Relaxed structures from a DFT study of one Cr atom on free-standing monolayer 1T-PtSe2 with one Pt vacancy

They can include metastable forms and reference structures, such as a clean host or a free molecule. Learned potentials proposed many of the starting structures, and made any amorphous part.

A slab (CrPt15Se32, net moment 2 μB), relaxed in r2SCAN+rVV10:
48
Lattice="14.737 0 0 -7.3685 12.7626 0 0 0 17" pbc="T T F"
Se 2.056 1.119 6.975
Se 12.688 1.119 6.975
Se 7.372 12.504 6.968
Se 5.534 1.043 7.129
Se 9.21 1.043 7.129
Se 0.004 4.201 7.117
Se 3.726 4.216 7.115
Se 11.018 4.216 7.114
Se 0.004 10.592 7.142
Se 7.372 4.283 7.21
Se -1.834 7.392 7.175
Se 1.841 7.392 7.174
Se 5.538 7.463 7.239
Se 9.206 7.464 7.24
Se -3.704 10.551 7.196
Se 3.711 10.552 7.194
Pt 1.838 3.12 8.431
Pt 12.906 3.12 8.431
Pt 5.538 3.163 8.487
Pt 9.207 3.163 8.487
Pt 0.004 6.311 8.485
Pt 3.661 6.317 8.51
Pt 11.083 6.317 8.51
Pt 7.372 6.381 8.549
Pt -1.833 9.515 8.497
Pt 1.841 9.515 8.497
Pt -3.681 12.723 8.467
Pt 0.004 12.719 8.467
Pt 3.688 12.723 8.466
Pt -5.389 9.477 8.644
Pt 5.396 9.477 8.642
Cr 7.372 11.118 8.935
Se 3.683 2.09 9.786
Se 7.372 2.082 9.814
Se 11.061 2.09 9.786
Se -1.812 5.189 9.786
Se 1.82 5.189 9.787
Se 5.515 5.279 9.84
Se 9.23 5.279 9.84
Se 0.004 8.431 9.834
Se -1.843 11.675 9.783
Se 1.851 11.675 9.783
Se 0.004 2.265 9.872
Se 7.371 8.562 9.945
Se -3.455 8.326 9.967
Se 3.464 8.327 9.966
Se -5.244 11.557 10.032
Se 5.251 11.556 10.031

A slab (CrPt15Se32, net moment 2 μB), relaxed in r2SCAN+rVV10:
48
Lattice="14.737 0 0 -7.3685 12.7626 0 0 0 17" pbc="T T F"
Se 1.938 1.094 7.087
Se 12.807 1.094 7.087
Se 3.69 4.202 7.143
Se 11.054 4.202 7.143
Se -1.836 7.41 7.15
Se 1.844 7.41 7.15
Se 0.004 10.62 7.129
Se 5.513 1.026 7.164
Se 9.232 1.026 7.164
Se 0.004 4.226 7.155
Se 7.372 4.222 7.167
Se 5.546 7.445 7.18
Se 9.199 7.445 7.18
Cr 7.373 10.414 7.174
Se -3.718 10.597 7.16
Se 3.726 10.597 7.16
Se 7.372 12.593 8.377
Pt 1.839 3.162 8.491
Pt 5.529 3.155 8.489
Pt 9.216 3.155 8.489
Pt 12.906 3.162 8.491
Pt 3.678 6.34 8.477
Pt 7.372 6.35 8.502
Pt 11.066 6.34 8.477
Pt 0.004 6.353 8.485
Pt -5.498 9.522 8.543
Pt -1.837 9.535 8.469
Pt 1.845 9.535 8.469
Pt 5.506 9.522 8.542
Pt -3.687 12.729 8.487
Pt 0.004 12.728 8.484
Pt 3.695 12.729 8.487
Se 3.685 2.094 9.819
Se 7.372 2.092 9.816
Se 11.059 2.094 9.819
Se -1.844 5.285 9.8
Se 1.851 5.285 9.8
Se 5.522 5.285 9.811
Se 9.222 5.285 9.811
Se 0.004 8.488 9.791
Se 7.372 8.491 9.825
Se -1.857 11.658 9.8
Se 1.865 11.658 9.8
Se 0.004 2.265 9.901
Se -3.515 8.386 9.913
Se 3.522 8.386 9.913
Se -5.445 11.595 9.877
Se 5.452 11.595 9.877

A slab (CrPt15Se32), relaxed in r2SCAN+rVV10:
48
Lattice="14.737 0 0 -7.3685 12.7626 0 0 0 17" pbc="T T F"
Se 1.827 1.094 7.146
Se 12.865 1.088 7.092
Se 5.496 1.063 7.19
Se 9.214 1.061 7.173
Se 0.001 4.267 7.17
Se 3.676 4.257 7.179
Se 7.363 4.255 7.182
Se 11.052 4.258 7.17
Se 5.52 7.449 7.182
Se -1.86 7.46 7.181
Se 1.831 7.453 7.182
Se 9.192 7.47 7.191
Se -0.019 10.644 7.181
Se 3.682 10.63 7.174
Se 7.334 10.632 7.151
Se -3.727 10.658 7.199
Pt 3.634 0.013 8.529
Pt 7.362 0.006 8.505
Cr 14.704 0.014 8.523
Pt -1.826 3.173 8.477
Pt 1.83 3.2 8.506
Pt 5.516 3.192 8.511
Pt 9.217 3.187 8.5
Pt -0.012 6.39 8.504
Pt 3.674 6.385 8.506
Pt 7.361 6.385 8.512
Pt 11.043 6.386 8.505
Pt -1.867 9.587 8.51
Pt 1.832 9.58 8.506
Pt 5.513 9.572 8.514
Pt 9.175 9.603 8.532
Pt 3.719 12.759 8.482
Se 3.665 2.141 9.84
Se 7.371 2.13 9.83
Se 11.078 2.115 9.812
Se -1.845 5.303 9.821
Se 1.829 5.326 9.834
Se 5.516 5.32 9.834
Se 9.209 5.312 9.83
Se -3.702 8.515 9.838
Se -0.016 8.519 9.833
Se 3.668 8.51 9.838
Se 7.349 8.509 9.844
Se -1.858 11.713 9.837
Se 1.858 11.711 9.822
Se 0.006 2.156 9.88
Se -5.521 11.693 9.908
Se 5.505 11.668 9.889

A slab (CrPt15Se32), relaxed in r2SCAN+rVV10:
48
Lattice="14.737 0 0 -7.3685 12.7626 0 0 0 17" pbc="T T F"
Se 5.553 7.34 6.45
Se 7.358 4.116 6.542
Se 9.163 7.341 6.45
Se -1.849 7.388 6.51
Se 1.829 7.387 6.51
Se 5.47 0.969 6.609
Se 9.248 0.969 6.61
Se 3.665 4.14 6.57
Se 11.052 4.14 6.57
Se -0.011 4.203 6.626
Se -3.752 10.595 6.561
Se -0.01 10.576 6.558
Se 3.732 10.597 6.561
Se 1.711 0.969 6.796
Se 13.007 0.971 6.799
Pt 3.693 6.329 7.822
Pt 7.358 6.271 7.82
Pt 11.023 6.329 7.821
Pt 5.526 9.436 7.847
Pt 9.192 9.435 7.849
Pt 5.509 3.097 7.908
Pt 9.207 3.098 7.908
Pt -0.01 6.36 7.884
Pt -1.874 9.513 7.858
Pt 1.854 9.513 7.858
Pt -0.01 12.682 7.904
Pt 1.828 3.18 8.005
Pt 12.887 3.181 8.007
Pt -3.726 12.673 7.975
Pt 3.707 12.673 7.976
Cr 7.36 12.6 8.296
Se 3.667 8.414 9.15
Se 7.358 8.391 9.122
Se 7.358 2.045 9.231
Se 5.517 5.257 9.176
Se 9.199 5.258 9.175
Se -1.899 5.375 9.222
Se 1.878 5.372 9.221
Se -3.685 8.413 9.151
Se -0.01 8.477 9.19
Se -1.847 11.607 9.229
Se 1.827 11.607 9.229
Se 3.668 2.06 9.291
Se 11.048 2.061 9.292
Se -5.442 11.405 9.316
Se 5.425 11.405 9.314
Se -0.011 2.851 9.659
Se -0.012 0.744 10.55

A slab (CrPt15Se32, net moment 2 μB), relaxed in r2SCAN+rVV10:
48
Lattice="14.737 0 0 -7.3685 12.7626 0 0 0 17" pbc="T T F"
Se 7.342 12.596 6.844
Se 2.088 1.17 6.929
Se 12.595 1.169 6.929
Se -0.027 4.214 7.143
Se 5.502 1.08 7.153
Se 9.182 1.079 7.153
Se 3.677 4.266 7.193
Se 7.342 4.282 7.234
Se 11.007 4.266 7.193
Se -1.881 7.425 7.214
Se 1.828 7.425 7.215
Se -0.027 10.606 7.193
Se 5.54 7.523 7.336
Se 9.143 7.523 7.336
Se -3.812 10.583 7.265
Se 3.759 10.583 7.265
Pt 12.874 3.118 8.45
Pt 1.81 3.118 8.45
Pt 5.499 3.186 8.53
Pt 9.185 3.186 8.53
Pt -0.027 6.336 8.504
Pt -1.891 9.551 8.532
Pt 1.838 9.551 8.532
Pt -3.713 12.749 8.511
Pt -0.027 12.744 8.502
Pt 3.66 12.749 8.511
Pt 3.653 6.367 8.568
Pt 7.342 6.388 8.632
Pt 11.03 6.367 8.568
Pt 5.515 9.558 8.75
Pt 9.168 9.558 8.75
Cr 7.343 12.288 9.263
Se -0.027 1.996 9.807
Se 3.646 2.112 9.828
Se 7.342 2.106 9.838
Se 11.037 2.113 9.827
Se -1.834 5.209 9.82
Se 1.781 5.209 9.82
Se -0.027 8.468 9.849
Se -1.882 11.708 9.816
Se 1.828 11.708 9.816
Se 5.484 5.287 9.901
Se 9.199 5.287 9.901
Se -3.614 8.444 9.941
Se 3.561 8.445 9.941
Se 7.342 8.501 10.024
Se -5.258 11.596 10.156
Se 5.206 11.597 10.154

A slab (CrPt15Se32), relaxed in r2SCAN+rVV10:
48
Lattice="14.737 0 0 -7.3685 12.7626 0 0 0 17" pbc="T T F"
Se 9.161 1.081 6.424
Se 10.988 4.248 6.437
Se 5.435 1.04 6.535
Se 12.928 1.017 6.519
Se 0.002 4.213 6.523
Se 7.302 4.248 6.5
Se -1.852 7.427 6.463
Se 1.835 7.413 6.467
Se 5.532 7.484 6.533
Se 9.127 7.493 6.524
Se -0.011 10.603 6.48
Se 3.742 10.618 6.485
Se 3.621 4.181 6.555
Se -3.744 10.601 6.602
Se 1.703 0.895 6.811
Pt 9.167 3.182 7.792
Pt 12.85 3.196 7.805
Pt -0.011 6.363 7.807
Pt 3.664 6.359 7.817
Pt 11.019 6.368 7.774
Pt -1.835 9.532 7.836
Pt 1.861 9.552 7.789
Pt -0.011 12.743 7.787
Pt 3.652 12.753 7.784
Pt 1.795 3.16 7.941
Pt 5.483 3.161 7.863
Pt 7.327 6.37 7.854
Pt 5.513 9.555 7.904
Pt 9.23 9.5 8.008
Pt -3.672 12.695 7.986
Cr 14.533 0.217 8.308
Se 7.355 2.096 9.135
Se 11 2.118 9.103
Se -1.886 5.325 9.111
Se 9.192 5.304 9.131
Se 0.027 8.476 9.14
Se 3.63 8.467 9.143
Se 1.83 11.69 9.094
Se 1.823 5.339 9.166
Se 5.492 5.298 9.172
Se -3.58 8.385 9.193
Se 7.33 8.497 9.216
Se -1.746 11.649 9.186
Se 3.664 2.095 9.261
Se 5.315 11.629 9.256
Se -0.128 2.388 9.356
Se -4.901 11.268 9.629
Se -6.638 12.41 10.576
